Relaxed structures: Cu2AlBS4

In Cu2AlBS4, one Al atom in 4 was replaced by Zn or Sn. All runs used one cell of 32 atoms, in which the atoms and the lattice relaxed.

Cu2AlBS4 (I-4), relaxed in N12 (VASP):
{"group": "I-4", "cell": {"a": 5.091, "c": 9.734}, "sites": [["Al", "2b", 0, 0, 0.5], ["B", "2d", 0, 0.5, 0.75], ["Cu", "2a", 0, 0, 0], ["Cu", "2c", 0, 0.5, 0.25], ["S", "8g", 0.2163, 0.7209, 0.6362]]}

Cu2AlBS4 (I-4), relaxed in r2SCAN+D3(BJ)-ATM (our DFT code):
{"group": "I-4", "cell": {"a": 5.102, "c": 9.821}, "sites": [["Al", "2b", 0, 0, 0.5], ["B", "2d", 0, 0.5, 0.75], ["Cu", "2a", 0, 0, 0], ["Cu", "2c", 0, 0.5, 0.25], ["S", "8g", 0.2197, 0.7206, 0.6362]]}

Zn substituting for Al in Cu2AlBS4 (I-4), 1 in 4, spin-polarized, relaxed in r2SCAN (our DFT code):
{"group": "I-4", "cell": {"a": 7.25, "c": 19.734}, "sites": [["Al", "2b", 0, 0, 0.5], ["Al", "2c", 0, 0.5, 0.25], ["Al", "2d", 0, 0.5, 0.75], ["B", "8g", 0.2472, 0.2523, 0.6246], ["Cu", "4e", 0, 0, 0.2485], ["Cu", "4f", 0, 0.5, 0.5013], ["Cu", "8g", 0.2476, 0.2502, 0.8747], ["S", "8g", 0.0293, 0.2483, 0.683], ["S", "8g", 0.0296, 0.7504, 0.4318], ["S", "8g", 0.0308, 0.7475, 0.9303], ["S", "8g", 0.031, 0.2514, 0.1815], ["Zn", "2a", 0, 0, 0]]}

Zn substituting for Al in Cu2AlBS4 (I-4), 1 in 4, spin-polarized, relaxed in PBEsol (our DFT code):
{"group": "I-4", "cell": {"a": 7.169, "c": 19.749}, "sites": [["Al", "2b", 0, 0, 0.5], ["Al", "2c", 0, 0.5, 0.25], ["Al", "2d", 0, 0.5, 0.75], ["B", "8g", 0.2478, 0.7479, 0.8755], ["Cu", "4e", 0, 0, 0.2488], ["Cu", "4f", 0, 0.5, 0.5014], ["Cu", "8g", 0.2485, 0.2507, 0.8743], ["S", "8g", 0.0283, 0.748, 0.4315], ["S", "8g", 0.0287, 0.2464, 0.6824], ["S", "8g", 0.0287, 0.7467, 0.9303], ["S", "8g", 0.0295, 0.2489, 0.1811], ["Zn", "2a", 0, 0, 0]]}

Zn substituting for Al in Cu2AlBS4 (I-4), 1 in 4, spin-polarized, relaxed in N12 (VASP):
{"group": "I-4", "cell": {"a": 7.203, "c": 19.536}, "sites": [["Al", "2b", 0, 0, 0.5], ["Al", "2c", 0, 0.5, 0.25], ["Al", "2d", 0, 0.5, 0.75], ["B", "8g", 0.2466, 0.2521, 0.6248], ["Cu", "4e", 0, 0, 0.2482], ["Cu", "4f", 0, 0.5, 0.5012], ["Cu", "8g", 0.2478, 0.2503, 0.8745], ["S", "8g", 0.0303, 0.2495, 0.6832], ["S", "8g", 0.0308, 0.7522, 0.4317], ["S", "8g", 0.0319, 0.7478, 0.9299], ["S", "8g", 0.0324, 0.2532, 0.1814], ["Zn", "2a", 0, 0, 0]]}

Zn substituting for Al in Cu2AlBS4 (I-4), 1 in 4, spin-polarized, relaxed in r2SCAN+D3(BJ)-ATM (our DFT code):
{"group": "I-4", "cell": {"a": 7.218, "c": 19.684}, "sites": [["Al", "2b", 0, 0, 0.5], ["Al", "2c", 0, 0.5, 0.25], ["Al", "2d", 0, 0.5, 0.75], ["B", "8g", 0.2473, 0.2523, 0.6246], ["Cu", "4e", 0, 0, 0.2486], ["Cu", "4f", 0, 0.5, 0.5013], ["Cu", "8g", 0.248, 0.2503, 0.8746], ["S", "8g", 0.029, 0.2481, 0.6829], ["S", "8g", 0.0293, 0.7501, 0.4318], ["S", "8g", 0.0303, 0.7474, 0.9303], ["S", "8g", 0.0306, 0.2511, 0.1815], ["Zn", "2a", 0, 0, 0]]}

Sn substituting for Al in Cu2AlBS4 (I-4), 1 in 4, relaxed in r2SCAN (our DFT code):
{"group": "I-4", "cell": {"a": 7.281, "c": 20.08}, "sites": [["Al", "2b", 0, 0, 0.5], ["Al", "2c", 0, 0.5, 0.25], ["Al", "2d", 0, 0.5, 0.75], ["B", "8g", 0.2395, 0.2467, 0.628], ["Cu", "4e", 0, 0, 0.2443], ["Cu", "4f", 0, 0.5, 0.0029], ["Cu", "8g", 0.2475, 0.2505, 0.3724], ["S", "8g", 0.026, 0.2429, 0.6865], ["S", "8g", 0.0304, 0.7539, 0.4311], ["S", "8g", 0.0309, 0.7233, 0.9232], ["S", "8g", 0.0346, 0.2547, 0.1811], ["Sn", "2a", 0, 0, 0]]}

Sn substituting for Al in Cu2AlBS4 (I-4), 1 in 4, relaxed in PBEsol (our DFT code):
{"group": "I-4", "cell": {"a": 7.204, "c": 20.067}, "sites": [["Al", "2b", 0, 0, 0.5], ["Al", "2c", 0, 0.5, 0.25], ["Al", "2d", 0, 0.5, 0.75], ["B", "8g", 0.2397, 0.2466, 0.6278], ["Cu", "4e", 0, 0, 0.2444], ["Cu", "4f", 0, 0.5, 0.0033], ["Cu", "8g", 0.2474, 0.2505, 0.3723], ["S", "8g", 0.0248, 0.2409, 0.686], ["S", "8g", 0.0292, 0.7517, 0.4307], ["S", "8g", 0.0293, 0.7208, 0.9233], ["S", "8g", 0.0335, 0.2525, 0.1806], ["Sn", "2a", 0, 0, 0]]}

Sn substituting for Al in Cu2AlBS4 (I-4), 1 in 4, relaxed in N12 (VASP):
{"group": "I-4", "cell": {"a": 7.237, "c": 19.856}, "sites": [["Al", "2b", 0, 0, 0.5], ["Al", "2c", 0, 0.5, 0.25], ["Al", "2d", 0, 0.5, 0.75], ["B", "8g", 0.2389, 0.2464, 0.6281], ["Cu", "4e", 0, 0, 0.2442], ["Cu", "4f", 0, 0.5, 0.0035], ["Cu", "8g", 0.248, 0.2512, 0.3722], ["S", "8g", 0.0267, 0.2445, 0.6866], ["S", "8g", 0.0314, 0.7558, 0.4309], ["S", "8g", 0.0324, 0.7235, 0.9231], ["S", "8g", 0.0365, 0.2564, 0.1811], ["Sn", "2a", 0, 0, 0]]}

Sn substituting for Al in Cu2AlBS4 (I-4), 1 in 4, relaxed in r2SCAN+D3(BJ)-ATM (our DFT code):
{"group": "I-4", "cell": {"a": 7.25, "c": 20.022}, "sites": [["Al", "2b", 0, 0, 0.5], ["Al", "2c", 0, 0.5, 0.25], ["Al", "2d", 0, 0.5, 0.75], ["B", "8g", 0.2396, 0.2466, 0.628], ["Cu", "4e", 0, 0, 0.2442], ["Cu", "4f", 0, 0.5, 0.0031], ["Cu", "8g", 0.2473, 0.2504, 0.3724], ["S", "8g", 0.0257, 0.2426, 0.6865], ["S", "8g", 0.0302, 0.7536, 0.4311], ["S", "8g", 0.0305, 0.723, 0.9233], ["S", "8g", 0.0343, 0.2546, 0.181], ["Sn", "2a", 0, 0, 0]]}
